Relaxed structures: R-3m RbHoS2(10-14) on R-3c InBO3(10-11)

3 cells of RbHoS2(10-14) on 4 of InBO3(10-11), with [12-3-1] along [1-210]; the film is strained by −0.9% and −3.1% in the plane and +0.9% along its normal. The learned potential PET-MAD placed the film on the substrate, for up to three pairs of terminations. DFT then relaxed up to 6 Å on each side of the interface, with the rest of the substrate held and the rest of the film rigid, and the same atoms of each slab alone.

The interface (36 B, 21 Ho, 36 In, 108 O, 21 Rb and 42 S atoms), relaxed in r2SCAN+rVV10:
264
Lattice="-9.679 0 0 -4.8395 -10.667 0 0 0 53.76" pbc="T T F"
O -11.49 -6.71 7.369
O -6.65 -6.71 7.369
O -13.599 -9.422 7.844
O -8.76 -9.422 7.844
In -9.723 -7.614 7.835
In -4.883 -7.614 7.835
O -10.886 -10.535 8.12
O -6.047 -10.535 8.12
B -12.073 -6.063 8.416
B -7.234 -6.063 8.416
O -8.628 -5.91 8.383
O -3.788 -5.91 8.383
B -9.623 -10.366 8.495
B -4.783 -10.366 8.495
O -8.005 -3.203 9.371
O -3.166 -3.203 9.371
O -11.385 -5.635 9.547
O -6.546 -5.635 9.547
In -12.134 -9.755 9.556
In -7.294 -9.755 9.556
O -10.555 -8.277 9.636
O -5.716 -8.277 9.636
In -9.657 -4.37 9.628
In -4.818 -4.37 9.628
O -9.027 -0.283 9.613
O -4.188 -0.283 9.613
O -10.777 -2.75 10.446
O -5.938 -2.75 10.446
O -13.201 -8.03 10.524
O -8.361 -8.03 10.524
B -7.332 -2.809 10.466
B -2.493 -2.809 10.466
B -9.726 -8.024 10.684
B -4.886 -8.024 10.684
O -11.389 -10.525 11.429
O -6.55 -10.525 11.429
O -8.983 -5.242 11.447
O -4.144 -5.242 11.447
In -9.687 -1.195 11.499
In -4.848 -1.195 11.499
In -12.092 -6.492 11.565
In -7.252 -6.492 11.565
O -7.962 -2.462 11.668
O -3.123 -2.462 11.668
O -10.338 -7.677 11.85
O -5.498 -7.677 11.85
O -13.472 -10.228 12.545
O -8.632 -10.228 12.545
O -11.048 -4.871 12.545
O -6.209 -4.871 12.545
B -12.096 -10.234 12.58
B -7.256 -10.234 12.58
B -9.674 -4.905 12.591
B -4.835 -4.905 12.591
O -12.788 -7.332 13.452
O -7.948 -7.332 13.452
O -10.368 -1.998 13.452
O -5.529 -1.998 13.452
In -9.679 -8.627 13.593
In -4.84 -8.627 13.593
In -7.259 -3.293 13.593
In -2.42 -3.293 13.593
O -11.41 -9.922 13.733
O -6.57 -9.922 13.733
O -8.99 -4.589 13.733
O -4.151 -4.589 13.733
B -12.099 -7.019 14.604
O -10.721 -7.019 14.604
B -7.259 -7.019 14.604
O -5.881 -7.019 14.604
B -9.679 -1.686 14.604
O -8.301 -1.686 14.604
B -4.84 -1.686 14.604
O -3.462 -1.686 14.604
O -13.83 -9.45 15.475
O -8.99 -9.45 15.475
O -11.41 -4.116 15.475
O -6.57 -4.116 15.475
In -9.679 -5.411 15.615
In -4.84 -5.411 15.615
In -7.259 -0.078 15.615
In -2.42 -0.078 15.615
O -7.948 -6.707 15.755
O -3.109 -6.707 15.755
O -5.529 -1.373 15.755
O -0.689 -1.373 15.755
O -11.057 -9.137 16.626
B -9.679 -9.137 16.626
O -6.217 -9.137 16.626
B -4.84 -9.137 16.626
O -8.637 -3.804 16.626
B -7.259 -3.804 16.626
O -3.798 -3.804 16.626
B -2.42 -3.804 16.626
O -10.368 -6.234 17.497
O -5.529 -6.234 17.497
O -7.948 -0.9 17.497
O -3.109 -0.9 17.497
In -12.099 -7.529 17.637
In -7.259 -7.529 17.637
In -9.679 -2.196 17.637
In -4.84 -2.196 17.637
O -8.99 -8.824 17.778
O -4.151 -8.824 17.778
O -6.57 -3.491 17.778
O -1.731 -3.491 17.778
B -9.679 -5.921 18.649
O -8.301 -5.921 18.649
B -4.84 -5.921 18.649
O -3.462 -5.921 18.649
B -7.259 -0.588 18.649
O -5.881 -0.588 18.649
B -2.42 -0.588 18.649
O -1.042 -0.588 18.649
O -11.41 -8.352 19.519
O -6.57 -8.352 19.519
O -8.99 -3.018 19.519
O -4.151 -3.018 19.519
In -9.679 -9.647 19.66
In -4.84 -9.647 19.66
In -7.259 -4.314 19.66
In -2.42 -4.314 19.66
O -10.368 -5.609 19.8
O -5.529 -5.609 19.8
O -7.948 -0.275 19.8
O -3.109 -0.275 19.8
B -12.103 -8.022 20.649
B -7.261 -8.014 20.645
O -8.635 -8.051 20.685
O -3.799 -8.056 20.68
B -9.681 -2.691 20.663
O -6.217 -2.706 20.696
B -4.842 -2.703 20.671
O -1.375 -2.69 20.671
O -7.916 -5.171 21.499
O -3.101 -5.187 21.476
O -10.405 -10.45 21.57
O -5.556 -10.431 21.589
In -9.668 -6.428 21.675
In -4.813 -6.438 21.683
In -2.429 -1.076 21.73
O -11.423 -7.661 21.783
O -6.575 -7.654 21.78
O -8.971 -2.386 21.808
O -4.133 -2.402 21.817
In -7.275 -1.062 21.753
O -10.746 -4.863 22.678
B -7.249 -4.883 22.659
B -2.445 -4.915 22.657
O -13.221 -10.177 22.844
O -8.382 -10.193 22.791
B -9.778 -10.115 22.777
B -4.935 -10.126 22.806
O -5.875 -4.891 22.757
In -7.29 -8.551 23.542
O -1.713 -2.006 23.522
In -12.086 -8.509 23.604
O -4.234 -7.373 23.625
O -9.003 -7.264 23.603
O -6.544 -1.988 23.578
In -9.648 -3.245 23.651
In -4.825 -3.211 23.684
O -3.223 -4.724 23.764
O -7.986 -4.612 23.773
O -5.656 -9.788 23.906
O -10.449 -9.711 23.868
O -11.115 -6.881 24.647
B -2.307 -2.614 24.625
B -9.73 -6.778 24.692
B -7.189 -2.401 24.734
O -6.329 -7.068 24.787
B -4.933 -6.988 24.752
O -3.553 -2.329 25.028
O -8.475 -2.157 25.002
O -11.075 -3.474 25.292
In -7.231 -5.317 25.65
O -6.354 -3.248 25.555
In -2.457 -5.337 25.739
O -4.337 -6.44 25.84
O -9.155 -6.151 25.753
Rb -1.021 -0.714 26.336
Rb -8.247 -8.187 27.725
S -4.938 -0.224 27.657
S -11.453 -7.309 27.777
S -3.326 -4.029 27.756
Ho -5.719 -2.679 27.763
Rb -9.834 -4.319 27.978
Ho -4.267 -6.527 28.126
S -6.768 -5.331 28.079
Ho -12.123 -9.882 28.27
S -5.056 -9.03 28.28
S -8.193 -1.695 28.264
S -5.713 -2.865 30.606
S -4.189 -6.378 30.805
Rb -4.094 -0.078 30.836
S -12.141 -9.885 30.869
Rb -2.577 -3.548 30.893
Ho -5.067 -8.949 31.007
Rb -10.661 -7.069 30.984
Ho -8.196 -1.795 30.972
Ho -6.648 -5.337 31.052
S -7.543 -7.877 31.203
S -9.12 -4.319 31.225
S -1.019 -0.811 31.256
S -4.929 -8.862 33.728
S -6.542 -5.307 33.728
S -8.155 -1.751 33.728
Rb -11.48 -9.65 33.978
Ho -7.447 -7.87 33.976
Rb -3.415 -6.095 33.978
Ho -9.061 -4.314 33.976
Rb -5.028 -2.539 33.978
Ho -0.995 -0.758 33.976
S -8.353 -10.437 34.228
S -9.966 -6.881 34.228
S -1.9 -3.326 34.228
S -7.379 -7.809 36.727
S -8.992 -4.253 36.727
S -0.926 -0.698 36.727
Ho -8.284 -10.372 36.975
Rb -4.252 -8.597 36.977
Ho -9.898 -6.816 36.975
Rb -5.865 -5.041 36.977
Ho -1.832 -3.261 36.975
Rb -7.478 -1.486 36.977
S -10.803 -9.384 37.227
S -2.737 -5.828 37.227
S -4.351 -2.272 37.227
S -8.216 -10.311 39.727
S -9.829 -6.756 39.727
S -1.763 -3.2 39.727
Ho -10.734 -9.319 39.975
Rb -6.702 -7.544 39.977
Ho -2.669 -5.763 39.975
Rb -8.315 -3.988 39.977
Ho -4.282 -2.207 39.975
Rb -0.249 -0.432 39.977
S -13.253 -8.331 40.227
S -5.188 -4.775 40.227
S -6.801 -1.219 40.227
S -10.675 -9.304 42.774
S -2.609 -5.748 42.774
S -4.223 -2.192 42.774
Rb -7.59 -10.084 43.026
Ho -13.168 -8.281 43.004
Rb -9.203 -6.528 43.026
Ho -5.102 -4.725 43.004
Rb -10.816 -2.972 43.026
Ho -6.715 -1.169 43.004
S -6.046 -7.287 43.127
S -7.66 -3.731 43.127
S -9.273 -0.175 43.127
S -13.229 -8.305 45.781
Ho -6.107 -7.312 45.777
S -5.163 -4.75 45.781
Ho -7.72 -3.756 45.777
S -6.776 -1.194 45.781
Ho -9.333 -0.2 45.777
S -6.89 -9.803 46.246
S -8.504 -6.248 46.246
S -10.117 -2.692 46.246
Rb -10.086 -9.064 46.326
Rb -11.699 -5.508 46.326
Rb -3.633 -1.952 46.326

The strained slab of R-3m RbHoS2(10-14) alone (21 Ho, 21 Rb and 42 S atoms), relaxed in r2SCAN+rVV10:
84
Lattice="-9.679 0 0 -4.8395 -10.667 0 0 0 32" pbc="T T F"
Rb -8.112 -8.162 6.681
Rb -9.723 -4.608 6.69
Rb -1.657 -1.051 6.672
S -11.326 -7.433 6.768
S -3.26 -3.876 6.768
S -4.873 -0.32 6.767
Ho -12.097 -9.92 7.245
S -4.959 -8.918 7.234
Ho -4.03 -6.364 7.246
S -6.571 -5.363 7.235
Ho -5.643 -2.808 7.246
S -8.185 -1.807 7.234
S -12.159 -9.945 9.861
S -4.091 -6.388 9.861
S -5.705 -2.832 9.862
Ho -5.025 -8.945 9.992
Rb -10.599 -7.145 9.98
Ho -6.637 -5.389 9.992
Rb -2.537 -3.583 9.98
Ho -8.252 -1.835 9.992
Rb -4.15 -0.026 9.979
S -7.501 -7.917 10.22
S -9.116 -4.363 10.219
S -1.05 -0.806 10.22
S -4.93 -8.893 12.751
S -6.543 -5.337 12.751
S -8.157 -1.781 12.751
Rb -11.482 -9.681 13.001
Ho -7.449 -7.9 12.999
Rb -3.416 -6.125 13.001
Ho -9.062 -4.344 12.999
Rb -5.029 -2.57 13.001
Ho -0.996 -0.789 12.999
S -8.354 -10.468 13.251
S -9.968 -6.912 13.251
S -1.902 -3.356 13.251
S -7.38 -7.839 15.75
S -8.993 -4.284 15.75
S -0.928 -0.728 15.75
Ho -8.286 -10.402 15.998
Rb -4.253 -8.628 16
Ho -9.899 -6.847 15.998
Rb -5.866 -5.072 16
Ho -1.833 -3.291 15.998
Rb -7.479 -1.516 16
S -10.805 -9.414 16.25
S -2.739 -5.859 16.25
S -4.352 -2.303 16.25
S -8.217 -10.342 18.75
S -9.83 -6.786 18.75
S -1.765 -3.23 18.75
Ho -10.736 -9.349 18.998
Rb -6.703 -7.574 19
Ho -2.67 -5.793 18.998
Rb -8.316 -4.019 19
Ho -4.283 -2.238 18.998
Rb -0.25 -0.463 19
S -13.255 -8.361 19.249
S -5.189 -4.805 19.249
S -6.802 -1.25 19.249
S -10.677 -9.334 21.796
S -12.29 -5.778 21.796
S -4.224 -2.223 21.796
Rb -7.591 -10.114 22.049
Ho -13.169 -8.311 22.027
Rb -9.204 -6.559 22.049
Ho -5.103 -4.755 22.027
Rb -10.818 -3.003 22.049
Ho -6.717 -1.2 22.027
S -6.048 -7.317 22.15
S -7.661 -3.761 22.15
S -9.274 -0.206 22.15
S -13.23 -8.336 24.804
Ho -6.108 -7.342 24.8
S -5.165 -4.78 24.804
Ho -7.721 -3.786 24.8
S -6.778 -1.225 24.804
Ho -9.334 -0.231 24.8
S -6.891 -9.834 25.269
Rb -10.087 -9.094 25.349
S -8.505 -6.278 25.269
Rb -11.701 -5.539 25.349
S -10.118 -2.723 25.269
Rb -3.635 -1.983 25.349
